Relaxed point defects in TlK3Pt2Te4 (C2)

Each is one defect in a periodic cell, named by the atoms that it adds and removes. Nearby atoms may have rearranged, and its site needn't be the most stable one. Unless it was free, the lattice is the bulk crystal's, which may come from another functional.

One Te vacancy (K15Pt10Te19Tl5, charge +2), relaxed in r2SCAN+rVV10:
49
Lattice="0 -10.0628 0 -7.9548 -5.0314 7.0631 -14.0716 0 -7.0823" pbc="T T T"
K -14.058 -2.049 -7.062
Tl -14.083 -7.979 -7.008
Te -12.54 -5.124 -6.261
Pt -15.012 -5.059 -5.294
Pt -10.614 -0.077 -5.233
Te -13.053 -10.163 -4.086
K -15.919 -8.001 -3.662
K -11.381 -7.116 -3.55
K -11.424 -3.13 -3.581
K -15.897 -2.075 -3.595
K -7.043 -8.049 -3.509
Te -18.666 -10.043 -2.802
Te -9.892 -10.171 -2.74
Te -14.358 -5.044 -2.72
Pt -7.918 -4.981 -1.862
Pt -16.817 -4.993 -1.75
Pt -12.201 -10.293 -1.606
Te -10.393 -5.007 -0.858
Te -5.997 -10.08 -0.842
Te -19.278 -4.987 -0.738
K -17.647 -12.041 -0.073
Tl -17.791 -7.847 -0.05
K -13.286 -7.098 -0.05
Tl -13.14 -12.737 -0.033
K -4.382 -7.083 0.009
K -8.76 -2.021 0.026
Tl -8.69 -7.92 0.116
Tl -4.369 -2.919 0.112
Te -2.858 -10.139 0.682
Te -7.239 -5.029 0.691
Te -16.122 -4.985 0.798
Te -11.484 -9.938 0.86
Pt -5.299 -10.108 1.717
Pt -9.693 -5.061 1.687
Pt -13.898 -10.261 1.754
Te -16.401 -10.076 2.556
Te -12.159 -4.939 2.618
Te -7.727 -9.999 2.753
Te -3.405 -4.992 2.761
K -6.235 -13.033 3.549
K -10.536 -12.093 3.537
K -14.937 -7.078 3.492
K -6.182 -7.039 3.545
K -10.612 -7.962 3.625
Te -13.435 -10.064 4.292
Te -9.037 -5.016 4.252
Pt -11.509 -15.039 5.199
Pt -7.045 -10.064 5.315
Te -9.51 -10.107 6.272

One Te vacancy (K15Pt10Te19Tl5, charge -2), relaxed in r2SCAN+rVV10:
49
Lattice="0 -10.0628 0 -7.9548 -5.0314 7.0631 -14.0716 0 -7.0823" pbc="T T T"
Tl -13.997 -7.968 -7.006
K -14.041 -2.054 -7.04
Te -12.492 -5.041 -6.227
Pt -14.982 -5.161 -5.343
Te -12.95 -10.012 -4.335
Te -8.598 -4.943 -4.261
K -15.869 -2.187 -3.653
K -15.827 -8.145 -3.487
K -11.324 -7.115 -3.476
K -11.488 -2.878 -3.217
Te -9.533 -10.014 -2.9
Te -14.276 -5.135 -2.793
Te -18.607 -10.191 -2.716
Te -5.357 -5.025 -2.481
Pt -12.189 -9.964 -1.81
Pt -16.736 -5.14 -1.829
Pt -3.512 -0.081 -1.752
Pt -7.901 -5.086 -1.707
Te -19.198 -5.135 -0.85
Tl -14.681 -10.606 -0.787
Te -5.969 -10.106 -0.752
Te -10.374 -5.098 -0.745
Tl -8.873 -8.038 -0.149
K -13.207 -7.162 -0.028
K -4.364 -7.157 0.03
K -8.853 -2.059 -0.042
K -17.68 -12.162 0.075
Tl -4.403 -3.039 0.053
Tl -17.547 -7.959 0.235
Te -11.754 -10.197 0.736
Te -16.009 -5.11 0.698
Te -2.783 -10.114 0.794
Te -7.227 -5.164 0.854
Pt -18.47 -5.124 1.699
Pt -5.241 -10.164 1.797
Pt -14.102 -9.973 1.842
Pt -9.679 -5.126 1.807
Te -3.376 -5.164 2.702
Te -12.145 -5.057 2.742
Te -7.704 -10.148 2.774
K -14.78 -12.931 3.276
K -10.61 -8.1 3.405
K -10.609 -12.161 3.494
K -6.186 -3.079 3.533
K -6.147 -7.211 3.561
K -14.815 -7.133 3.553
Te -9.005 -5.124 4.356
Pt -7.006 -10.124 5.338
Te -9.503 -10.085 6.222

One Te vacancy (K15Pt10Te19Tl5, charge -1, atomic moments summing to 0.7 μB), relaxed in r2SCAN+rVV10:
49
Lattice="0 -10.0628 0 -7.9548 -5.0314 7.0631 -14.0716 0 -7.0823" pbc="T T T"
Tl -14.01 -7.974 -7.039
Te -12.473 -5.07 -6.234
Pt -14.963 -5.147 -5.342
Te -12.947 -10.04 -4.402
Te -8.637 -4.967 -4.226
K -15.821 -2.159 -3.643
K -15.827 -8.108 -3.531
K -11.382 -7.107 -3.479
K -11.494 -2.932 -3.252
Te -9.651 -10.005 -2.858
Te -14.272 -5.123 -2.788
Te -18.591 -10.181 -2.718
Te -5.399 -4.999 -2.555
Pt -12.247 -10.034 -1.884
Pt -16.724 -5.114 -1.828
Pt -7.907 -5.079 -1.688
Pt -3.494 -0.088 -1.739
Te -19.178 -5.138 -0.853
Te -5.953 -10.117 -0.752
Tl -14.652 -10.509 -0.736
Te -10.372 -5.11 -0.73
Tl -8.805 -8.004 -0.079
K -21.987 -7.119 -0.01
K -13.165 -7.125 0.007
K -4.352 -7.136 0.006
Tl -4.362 -2.998 0.036
K -8.845 -2.067 -0.026
K -17.68 -12.17 0.088
Tl -17.598 -7.951 0.198
Te -11.791 -10.228 0.713
Te -15.989 -5.11 0.701
Te -2.775 -10.12 0.807
Te -7.215 -5.153 0.859
Pt -18.453 -5.124 1.693
Pt -5.233 -10.167 1.797
Pt -9.673 -5.138 1.817
Pt -14.163 -10.046 1.873
Te -3.356 -5.112 2.703
Te -7.694 -10.144 2.777
Te -12.136 -5.07 2.766
K -14.821 -12.983 3.336
K -10.589 -8.102 3.423
K -10.598 -12.17 3.49
K -14.891 -7.105 3.543
K -6.177 -3.071 3.539
K -6.128 -7.203 3.552
Te -8.992 -5.125 4.362
Pt -6.989 -10.138 5.337
Te -9.482 -10.104 6.221

One Pt vacancy (K15Pt9Te20Tl5, charge -2), relaxed in r2SCAN+rVV10:
49
Lattice="0 -10.0628 0 -7.9548 -5.0314 7.0631 -14.0716 0 -7.0823" pbc="T T T"
Tl -13.841 -8.059 -6.918
Pt -14.954 -5.057 -5.37
Te -8.68 -4.996 -4.313
Te -13.243 -10.019 -4.23
K -11.415 -2.797 -3.577
K -7.092 -2.022 -3.568
K -15.934 -7.993 -3.519
K -11.419 -7.203 -3.548
K -15.881 -2.044 -3.538
Te -18.675 -10.078 -2.766
Te -14.236 -5.034 -2.835
Te -5.472 -5.029 -2.741
Te -9.792 -10.005 -2.45
Pt -16.685 -5.008 -1.846
Pt -7.925 -5.031 -1.771
Pt -12.358 -10.05 -1.708
Te -19.232 -5.052 -1.052
Te -14.835 -10.075 -0.771
Te -6.001 -10.048 -0.81
Te -10.379 -5.044 -0.824
K -13.124 -7.113 -0.058
Tl -13.218 -3.006 -0.118
K -17.6 -12.219 -0.004
Tl -17.569 -7.666 0.01
K -21.921 -7.04 0.025
K -4.392 -7.046 -0.021
Tl -4.345 -2.896 0.015
Tl -8.885 -8.065 0.061
K -8.812 -2.055 0.072
Te -15.798 -5.055 0.663
Te -20.42 -10.127 0.77
Te -11.697 -10.134 0.845
Te -2.848 -10.067 0.763
Te -7.218 -5.022 0.771
Pt -9.698 -5.059 1.745
Pt -14.164 -10.086 1.78
Pt -5.309 -10.107 1.754
Te -12.163 -5.014 2.714
Te -3.339 -4.981 2.691
Te -7.763 -10.062 2.758
K -6.204 -7.094 3.447
K -15.048 -13.052 3.477
K -6.231 -13.059 3.495
K -10.617 -8.019 3.509
K -10.58 -12.141 3.557
Te -9.032 -5.061 4.313
Pt -11.495 -15.089 5.279
Pt -7.049 -10.077 5.301
Te -9.521 -10.051 6.227

One Pt vacancy (K15Pt9Te20Tl5, charge -1, atomic moments summing to 0.7 μB), relaxed in r2SCAN+rVV10:
49
Lattice="0 -10.0628 0 -7.9548 -5.0314 7.0631 -14.0716 0 -7.0823" pbc="T T T"
Tl -13.924 -8.006 -6.965
Te -12.504 -5.072 -6.266
Pt -14.991 -5.058 -5.315
Te -13.26 -10.043 -4.259
K -15.947 -8.014 -3.552
K -11.43 -7.177 -3.576
K -11.419 -2.837 -3.589
K -7.049 -7.989 -3.544
K -15.918 -2.064 -3.54
Te -14.287 -5.046 -2.775
Te -18.7 -10.071 -2.737
Te -9.746 -9.998 -2.51
Pt -12.278 -10.035 -1.804
Pt -7.914 -5.031 -1.81
Pt -16.737 -5.022 -1.747
Te -19.279 -5.035 -0.971
Te -10.373 -5.05 -0.859
Te -14.763 -10.076 -0.827
Te -5.993 -10.062 -0.789
Te -1.594 -5.017 -0.795
Tl -17.553 -7.712 -0.059
Tl -13.184 -3.002 -0.069
K -17.606 -12.166 -0.017
K -13.119 -7.103 -0.044
K -4.387 -7.057 -0.015
K -21.976 -7.049 0.003
Tl -4.349 -2.921 0.048
Tl -8.851 -8.031 0.098
K -8.774 -2.078 0.055
Te -7.231 -5.082 0.739
Te -15.783 -4.989 0.714
Te -11.65 -10.136 0.778
Te -2.857 -10.087 0.763
Pt -14.109 -10.084 1.728
Pt -9.706 -5.081 1.721
Pt -5.31 -10.104 1.774
Te -16.584 -10.003 2.697
Te -12.159 -5.005 2.709
Te -7.77 -10.059 2.771
Te -3.37 -5.012 2.766
K -6.242 -13.067 3.492
K -10.622 -8.021 3.529
K -14.988 -7.057 3.51
K -6.215 -7.089 3.482
K -10.578 -12.131 3.559
Te -13.408 -10.052 4.291
Te -9.042 -5.056 4.292
Pt -7.08 -10.071 5.325
Pt -11.497 -5.035 5.276

One interstitial Te atom (K15Pt10Te21Tl5, charge -2), loosely relaxed in r2SCAN+rVV10:
51
Lattice="0 -10.0628 0 -7.9548 -5.0314 7.0631 -14.0716 0 -7.0823" pbc="T T T"
Tl -13.992 -7.942 -7.042
Te -12.459 -5.117 -6.053
Pt -14.989 -5.117 -5.262
Pt -10.656 -0.112 -5.313
Te -13.127 -9.95 -4.414
Te -8.796 -4.903 -4.229
K -15.926 -8.032 -3.551
K -15.783 -2.131 -3.558
K -11.594 -2.963 -3.442
K -7.071 -2.014 -3.423
K -11.447 -7.102 -3.319
Te -18.578 -10.156 -2.679
Te -10.03 -10.09 -2.732
Te -14.311 -5.166 -2.69
Pt -12.574 -10.239 -1.859
Pt -3.437 -9.918 -1.712
Pt -16.764 -5.122 -1.733
Pt -7.899 -4.839 -1.742
Te -15.049 -10.104 -0.899
Tl -8.237 -7.628 -0.907
Te -19.234 -5.112 -0.832
Te -5.882 -10.068 -0.745
Te -10.364 -4.81 -0.721
K -4.396 -6.99 -0.07
K -21.943 -7.143 0.004
Tl -13.331 -3.648 -0.038
K -17.655 -12.223 0.116
K -8.765 -11.882 0.07
Tl -17.704 -8.062 0.109
K -13.011 -7.369 0.192
Tl -4.42 -2.82 0.318
Te -12.185 -11.007 0.584
Te -2.674 -10.027 0.8
Te -16.111 -5.296 0.814
Te -7.173 -4.784 0.834
Te -9.992 -8.695 1.106
Pt -14.418 -10.236 1.653
Pt -5.136 -10.198 1.837
Pt -9.642 -4.872 1.807
Te -3.383 -5.023 2.787
Te -12.102 -4.946 2.799
Te -7.526 -10.031 2.935
K -14.919 -13.069 3.165
K -10.459 -11.979 3.456
K -6.203 -7.061 3.46
K -6.174 -13.071 3.67
Te -13.464 -10.066 4.148
K -10.761 -7.827 4.152
Te -8.938 -4.922 4.355
Pt -6.898 -10.161 5.488
Te -9.456 -10.131 6.299

One interstitial K atom (K16Pt10Te20Tl5, charge +1), relaxed in r2SCAN+rVV10:
51
Lattice="0 -10.0628 0 -7.9548 -5.0314 7.0631 -14.0716 0 -7.0823" pbc="T T T"
Tl -13.979 -7.999 -6.972
Pt -14.898 -5.076 -5.326
Te -12.989 -10.022 -4.368
Te -8.657 -5.094 -4.34
K -11.447 -2.974 -3.607
K -15.748 -2.036 -3.593
K -15.818 -7.989 -3.541
K -11.43 -7.081 -3.507
Te -18.576 -10.107 -2.812
Te -9.852 -10.069 -2.795
Te -14.231 -5.016 -2.77
Pt -12.321 -10.075 -1.813
Pt -16.688 -5.08 -1.796
Pt -7.935 -5.064 -1.793
Te -14.796 -10.081 -0.868
Te -5.895 -9.94 -0.873
Tl -8.377 -7.784 -0.779
Te -19.147 -5.148 -0.827
Te -10.4 -4.858 -0.805
Tl -13.165 -13.008 -0.098
K -17.558 -12.189 -0.051
K -13.207 -7.077 -0.071
K -8.743 -11.945 -0.028
Tl -17.567 -8.042 0.02
K -21.941 -7.103 -0.01
K -4.342 -6.938 0.001
Te -11.709 -10.174 0.748
Te -2.731 -9.949 0.741
Te -16.035 -5.208 0.744
Tl -4.629 -2.744 0.722
Te -20.377 -10.147 0.784
Te -7.216 -4.905 0.788
Pt -14.174 -10.15 1.701
Pt -5.212 -10.101 1.722
Pt -18.491 -5.116 1.723
Pt -9.668 -4.762 1.726
K -9.857 -7.728 2.072
Te -12.11 -4.967 2.717
Te -3.291 -4.975 2.744
Te -7.632 -10.118 2.751
K -14.917 -13.128 3.15
K -10.52 -12.057 3.508
K -15.009 -7.145 3.5
K -6.063 -7.1 3.517
K -6.241 -13.075 3.822
Te -13.478 -10.231 4.243
Te -8.968 -5.022 4.277
K -11.273 -7.783 4.828
Pt -11.398 -14.852 5.273
Pt -6.939 -10.101 5.304
Te -9.395 -10.168 6.256

One interstitial Tl atom (K15Pt10Te20Tl6, charge +3), relaxed in r2SCAN+rVV10:
51
Lattice="0 -10.0628 0 -7.9548 -5.0314 7.0631 -14.0716 0 -7.0823" pbc="T T T"
Tl -13.952 -7.976 -6.9
K -14.034 -2.049 -6.939
Te -12.47 -5.123 -6.223
Pt -10.566 -10.05 -5.261
Pt -14.929 -5.03 -5.228
Te -8.642 -4.999 -4.296
Te -12.995 -9.962 -4.211
K -11.439 -2.957 -3.647
K -15.817 -12.025 -3.458
K -15.873 -7.932 -3.504
K -7.014 -2.056 -3.499
K -11.434 -6.998 -3.439
Te -18.693 -10.011 -2.729
Te -9.846 -10.041 -2.731
Te -5.514 -5.144 -2.72
Te -14.312 -4.954 -2.671
Pt -16.792 -4.966 -1.761
Pt -12.259 -9.971 -1.671
Pt -3.474 -9.989 -1.689
Pt -7.944 -5.053 -1.726
Tl -8.004 -7.813 -1.35
Te -14.747 -9.952 -0.764
Te -5.902 -10.073 -0.748
Te -19.218 -5.074 -0.727
Te -1.516 -5.108 -0.678
Te -10.377 -4.884 -0.725
Tl -13.02 -12.834 -0.298
K -17.579 -12.106 -0.003
Tl -17.56 -8.041 0.041
K -13.171 -6.969 0.037
K -8.775 -11.97 0.092
K -4.359 -6.997 0.09
Tl -4.302 -2.918 0.271
Te -16.104 -5.202 0.747
Te -7.2 -4.924 0.826
Te -11.661 -10.022 0.932
Te -2.841 -10.048 0.877
Tl -9.379 -7.838 1.168
Pt -14.137 -9.969 1.804
Pt -5.325 -10.014 1.815
Pt -9.662 -5.104 1.836
K -14.715 -12.993 2.724
Te -12.094 -5.056 2.818
Te -3.338 -4.887 2.757
Te -7.761 -9.98 2.86
K -10.543 -12.117 3.625
K -6.11 -7.009 3.578
K -6.21 -13.016 3.677
K -10.854 -8.019 4.127
Te -9.002 -5.093 4.392
Pt -7.044 -9.992 5.389

One interstitial Tl atom (K15Pt10Te20Tl6, charge +1), relaxed in r2SCAN+rVV10:
51
Lattice="0 -10.0628 0 -7.9548 -5.0314 7.0631 -14.0716 0 -7.0823" pbc="T T T"
Tl -14.017 -8.035 -6.968
K -14.053 -2.12 -7.003
Te -12.493 -5.172 -6.224
Pt -14.957 -5.104 -5.25
Pt -10.629 -0.096 -5.313
Te -13.051 -10.051 -4.267
Te -8.696 -5.015 -4.31
K -11.484 -3.004 -3.606
K -15.904 -8.012 -3.517
K -15.841 -2.071 -3.506
K -7.053 -2.089 -3.491
K -11.461 -7.088 -3.45
Te -18.691 -10.127 -2.759
Te -9.896 -10.097 -2.781
Te -5.553 -5.143 -2.76
Te -14.303 -5.046 -2.694
Pt -16.784 -5.08 -1.772
Pt -7.977 -4.963 -1.755
Pt -12.335 -10.089 -1.722
Pt -3.474 -10.051 -1.721
Tl -8.139 -7.729 -1.277
Te -14.823 -10.067 -0.809
Te -5.934 -10.062 -0.817
Te -19.247 -5.135 -0.809
Te -10.43 -4.861 -0.754
Te -1.541 -5.17 -0.704
Tl -13.143 -2.923 -0.207
K -17.636 -12.193 -0.016
K -8.8 -11.966 0.028
Tl -17.648 -8.058 0.019
K -13.22 -7.071 0.024
K -4.402 -7.052 0.047
Tl -4.486 -2.891 0.32
Te -2.842 -10.099 0.836
Te -16.135 -5.251 0.758
Te -7.234 -4.901 0.803
Te -11.745 -10.141 0.883
Tl -9.522 -7.829 1.252
Pt -14.211 -10.071 1.759
Pt -5.329 -10.135 1.778
Pt -9.689 -5.06 1.801
Te -7.77 -10.066 2.836
Te -12.129 -5.101 2.786
Te -3.363 -4.986 2.754
K -14.782 -13.07 2.862
K -6.148 -7.107 3.53
K -10.557 -12.182 3.601
K -6.253 -13.088 3.667
K -10.886 -8.025 4.212
Te -8.981 -5.126 4.36
Pt -7.047 -10.134 5.37

One interstitial Tl atom (K15Pt10Te20Tl6, charge +2, atomic moments summing to 0.7 μB), relaxed in r2SCAN+rVV10:
51
Lattice="0 -10.0628 0 -7.9548 -5.0314 7.0631 -14.0716 0 -7.0823" pbc="T T T"
K -14.025 -2.061 -6.959
Tl -13.976 -7.975 -6.912
Te -12.469 -5.124 -6.214
Pt -10.587 -10.08 -5.273
Pt -14.93 -5.039 -5.227
Te -8.642 -4.975 -4.289
Te -13.015 -9.989 -4.224
K -11.441 -2.962 -3.629
K -15.819 -12.051 -3.462
K -15.871 -7.942 -3.496
K -7.01 -2.044 -3.486
K -11.429 -7.021 -3.439
Te -9.858 -10.056 -2.744
Te -18.675 -10.033 -2.73
Te -5.501 -5.105 -2.722
Te -14.287 -4.97 -2.672
Pt -16.768 -4.995 -1.752
Pt -12.281 -10.007 -1.684
Pt -3.454 -9.997 -1.693
Pt -7.932 -4.975 -1.725
Tl -8.033 -7.75 -1.352
Te -5.895 -10.057 -0.766
Te -14.767 -9.966 -0.764
Te -19.216 -5.072 -0.756
Te -1.517 -5.107 -0.681
Te -10.378 -4.852 -0.734
Tl -13.04 -12.858 -0.279
K -17.593 -12.117 0.001
Tl -17.59 -8.015 0.037
K -13.175 -6.982 0.04
K -8.77 -11.948 0.074
K -4.363 -7.007 0.086
Tl -4.356 -2.906 0.296
Te -16.107 -5.195 0.77
Te -7.187 -4.885 0.828
Te -2.826 -10.056 0.873
Te -11.675 -10.034 0.92
Tl -9.393 -7.804 1.186
Pt -14.145 -9.972 1.8
Pt -5.311 -10.049 1.811
Pt -9.649 -5.059 1.826
K -14.696 -12.983 2.762
Te -12.084 -5.052 2.81
Te -3.336 -4.914 2.772
Te -7.751 -9.992 2.858
K -10.532 -12.118 3.628
K -6.113 -7.027 3.567
K -6.21 -13.018 3.684
K -10.834 -7.997 4.152
Te -8.973 -5.077 4.384
Pt -7.031 -10.036 5.389

One interstitial Pt atom (K15Pt11Te20Tl5, charge +4), relaxed in r2SCAN+rVV10:
51
Lattice="0 -10.0628 0 -7.9548 -5.0314 7.0631 -14.0716 0 -7.0823" pbc="T T T"
Pt -14.977 -5.296 -5.328
Pt -10.635 -0.429 -5.22
Te -13.114 -10.313 -4.294
Te -8.534 -5.358 -4.186
K -11.641 -3.309 -3.788
K -15.877 -8.285 -3.592
K -11.506 -7.373 -3.604
K -15.825 -2.3 -3.474
K -7.054 -2.186 -3.518
Te -18.595 -10.324 -2.772
Te -14.344 -5.319 -2.746
Te -10.039 -10.505 -2.646
Te -5.475 -5.118 -2.564
Pt -12.477 -10.284 -1.732
Pt -16.784 -5.295 -1.736
Pt -7.956 -4.753 -1.682
Te -5.763 -10.201 -0.855
Te -10.441 -4.851 -0.923
Te -19.203 -5.248 -0.698
Te -14.879 -10.27 -0.621
Pt -10.566 -2.201 -0.54
K -8.769 -8.642 -0.117
K -17.612 -12.344 0.013
Tl -17.587 -8.231 -0.01
K -21.941 -7.327 -0.019
K -4.02 -7.35 0.044
K -13.328 -7.223 -0.043
Tl -13.368 -3.151 0.016
Tl -4.329 -3.137 0.146
Te -8.179 -2.868 0.273
Te -2.712 -10.48 0.674
Te -20.481 -10.434 0.739
Te -11.657 -10.161 0.79
Tl -7.153 -5.847 0.848
Te -16.126 -5.333 0.834
Pt -9.757 -4.548 1.616
Pt -5.143 -10.251 1.722
Pt -14.061 -10.379 1.904
Te -12.08 -5.308 2.635
Te -7.587 -10.183 2.718
Te -3.362 -5.225 2.769
K -14.796 -13.309 3.477
K -10.654 -12.119 3.464
K -10.478 -8.179 3.646
K -6.081 -3.158 3.593
K -5.957 -7.333 3.777
Te -8.919 -5.013 4.089
Pt -11.313 -5.247 5.175
Pt -6.993 -10.281 5.272
Te -9.455 -10.269 6.238
Tl -7.914 -13.241 6.996

One interstitial Pt atom (K15Pt11Te20Tl5, charge +2), relaxed in r2SCAN+rVV10:
51
Lattice="0 -10.0628 0 -7.9548 -5.0314 7.0631 -14.0716 0 -7.0823" pbc="T T T"
Tl -14.03 -7.918 -6.992
K -14.026 -2.002 -7.011
Te -12.525 -5.06 -6.302
Pt -15 -5.068 -5.335
Pt -10.609 -0.036 -5.306
Te -13.043 -9.917 -4.311
Te -8.624 -4.927 -4.332
K -15.994 -8.102 -3.563
K -15.852 -2.096 -3.607
K -11.378 -7.042 -3.546
K -11.542 -2.96 -3.475
K -7.028 -2.045 -3.496
Te -18.725 -10.186 -2.796
Te -14.35 -5.197 -2.791
Te -9.898 -10.056 -2.749
Pt -12.345 -10.108 -1.757
Pt -16.801 -5.138 -1.801
Pt -7.911 -4.949 -1.774
Te -14.79 -10.187 -0.805
Te -5.964 -9.942 -0.834
Te -19.242 -5.079 -0.8
Te -10.359 -4.978 -0.8
Te -1.583 -4.923 -0.793
Tl -13.955 -3.125 -0.327
K -17.672 -12.159 0.011
Tl -17.696 -8.092 -0.03
Tl -8.696 -7.989 0.003
K -13.111 -7.21 -0.023
K -4.326 -7.022 -0.006
Tl -4.372 -2.899 0.038
K -8.55 -1.994 -0.032
Te -2.843 -10.096 0.74
Te -11.705 -10.61 0.757
Te -16.134 -5.276 0.752
Te -7.196 -5.107 0.769
Pt -11.509 -3.195 0.858
Pt -14.123 -10.162 1.734
Pt -5.307 -10.111 1.724
Pt -9.653 -5.126 1.753
Te -7.753 -10.052 2.716
Te -12.142 -5.027 2.697
Te -3.389 -5.021 2.72
K -15.014 -13.053 3.404
K -10.646 -8.169 3.4
K -6.13 -7.137 3.546
K -6.265 -3.057 3.551
K -10.416 -12.15 3.76
Te -13.434 -10.108 4.277
Te -9.038 -5.216 4.297
Pt -11.47 -15.046 5.251
Pt -7.09 -10.051 5.283

One interstitial Pt atom (K15Pt11Te20Tl5, charge +3, atomic moments summing to 0.7 μB), relaxed in r2SCAN+rVV10:
51
Lattice="0 -10.0628 0 -7.9548 -5.0314 7.0631 -14.0716 0 -7.0823" pbc="T T T"
Tl -14.032 -7.917 -7.012
K -14.041 -1.989 -7.031
Pt -10.578 -10.049 -5.304
Pt -14.983 -5.015 -5.302
Te -13.021 -9.911 -4.324
K -16.003 -8.112 -3.574
K -11.379 -7.026 -3.578
K -15.86 -2.078 -3.622
K -11.529 -2.942 -3.505
K -7.028 -2.037 -3.484
Te -18.736 -10.182 -2.782
Te -14.36 -5.206 -2.758
Te -9.911 -10.029 -2.731
Pt -12.358 -10.118 -1.762
Pt -16.81 -5.15 -1.803
Pt -7.906 -4.962 -1.781
Te -14.8 -10.233 -0.814
Te -5.95 -9.953 -0.821
Te -19.233 -5.079 -0.783
Te -10.352 -4.987 -0.839
Te -1.576 -4.937 -0.753
Tl -13.966 -3.146 -0.348
Tl -17.694 -8.127 -0.056
K -17.683 -12.145 0.006
Tl -8.642 -8.007 0.035
K -13.09 -7.242 -0.003
K -4.341 -7.018 -0.009
K -8.533 -1.994 -0.033
Tl -4.367 -2.904 0.068
Te -11.736 -10.684 0.732
Te -2.844 -10.094 0.746
Te -16.113 -5.272 0.734
Te -20.475 -10.074 0.759
Te -7.223 -5.109 0.77
Pt -11.5 -3.237 0.819
Pt -14.119 -10.182 1.723
Pt -5.306 -10.094 1.737
Pt -9.691 -5.129 1.738
Te -7.758 -10.052 2.722
Te -16.563 -9.952 2.72
Te -12.168 -4.996 2.728
Te -3.385 -5.015 2.72
K -15.044 -13.051 3.43
K -10.652 -8.149 3.45
K -6.126 -7.129 3.547
K -6.26 -3.053 3.546
K -10.407 -12.136 3.763
Te -13.431 -10.111 4.267
Te -9.041 -5.198 4.276
Pt -11.462 -15.039 5.26
Pt -7.1 -10.047 5.288

One interstitial Pt atom (K15Pt11Te20Tl5, charge +1, atomic moments summing to 0.8 μB), relaxed in r2SCAN+rVV10:
51
Lattice="0 -10.0628 0 -7.9548 -5.0314 7.0631 -14.0716 0 -7.0823" pbc="T T T"
Tl -14.025 -7.926 -7
K -14.032 -2.027 -7.023
Te -12.535 -5.084 -6.299
Pt -15.016 -5.098 -5.349
Pt -10.63 -0.071 -5.314
Te -13.064 -9.94 -4.318
Te -8.642 -4.954 -4.321
K -15.978 -8.071 -3.558
K -15.846 -2.098 -3.582
K -11.405 -7.062 -3.542
K -11.541 -2.955 -3.46
K -7.034 -2.058 -3.507
Te -18.705 -10.166 -2.802
Te -9.904 -10.056 -2.757
Te -14.336 -5.173 -2.806
Pt -12.361 -10.103 -1.761
Pt -16.786 -5.115 -1.79
Pt -7.903 -4.986 -1.772
Te -5.956 -9.959 -0.857
Te -14.829 -10.098 -0.829
Te -19.246 -5.09 -0.819
Te -10.361 -4.978 -0.81
Tl -13.955 -3.09 -0.305
K -17.66 -12.17 -0.001
Tl -17.694 -8.073 0.017
Tl -8.696 -7.986 0.008
K -13.135 -7.185 -0.02
K -4.33 -7.028 -0.013
Tl -4.364 -2.897 0.05
K -8.532 -2.006 -0.037
Te -11.731 -10.598 0.749
Te -2.841 -10.105 0.754
Te -16.145 -5.292 0.773
Te -7.197 -5.13 0.773
Pt -11.465 -3.151 0.855
Pt -14.147 -10.155 1.723
Pt -5.313 -10.126 1.718
Pt -9.659 -5.146 1.751
Te -7.756 -10.06 2.716
Te -12.139 -5.011 2.709
Te -3.394 -5.015 2.729
K -15.007 -13.046 3.405
K -10.636 -8.136 3.432
K -6.129 -7.147 3.547
K -6.244 -3.043 3.549
K -10.41 -12.154 3.754
Te -13.422 -10.095 4.266
Te -9.006 -5.192 4.298
Pt -11.448 -15.06 5.258
Pt -7.079 -10.066 5.279
Te -9.542 -9.975 6.248

Te in place of one K atom (K14Pt10Te21Tl5, charge +1), relaxed in r2SCAN+rVV10:
50
Lattice="0 -10.0628 0 -7.9548 -5.0314 7.0631 -14.0716 0 -7.0823" pbc="T T T"
Tl -14.268 -7.931 -6.676
Pt -14.999 -5.146 -5.412
Te -12.977 -10.04 -4.383
K -11.358 -7.128 -3.578
K -15.789 -2.14 -3.628
K -7.098 -8.012 -3.518
K -11.584 -3.03 -3.437
Te -14.308 -5.307 -2.897
Te -18.625 -10.068 -2.843
Te -9.856 -10.145 -2.809
Te -16.411 -7.923 -2.359
Pt -16.75 -5.223 -1.868
Pt -12.303 -10.052 -1.839
Pt -7.906 -5.016 -1.816
Te -14.746 -10.104 -0.927
Te -19.185 -4.845 -0.873
Te -5.97 -10.118 -0.821
Te -10.369 -5.045 -0.849
K -4.349 -7.073 -0.08
K -21.944 -6.98 -0.082
K -17.595 -11.993 -0.018
Tl -8.743 -7.934 0.049
K -13.19 -7.047 -0.042
Tl -4.298 -2.924 -0.036
K -8.783 -2.032 -0.015
Tl -13.039 -13.007 0.106
Tl -17.941 -7.731 0.498
Te -11.661 -10.078 0.738
Te -2.831 -10.127 0.725
Te -7.223 -5.07 0.741
Te -16.009 -4.923 0.674
Te -20.466 -10.091 0.762
Pt -14.161 -10.024 1.655
Pt -5.269 -10.047 1.719
Pt -9.7 -5.051 1.708
Pt -18.478 -5.043 1.689
Te -3.373 -5.099 2.642
Te -16.583 -10.004 2.71
Te -7.718 -9.937 2.724
Te -12.164 -4.966 2.677
K -6.284 -13.015 3.498
K -10.531 -12.086 3.505
K -10.614 -7.971 3.462
K -14.979 -7.045 3.457
K -6.136 -7.011 3.545
Te -13.437 -10.057 4.2
Te -9.025 -5.008 4.266
Pt -11.479 -5.027 5.242
Pt -6.973 -9.92 5.273
Te -9.455 -9.97 6.158
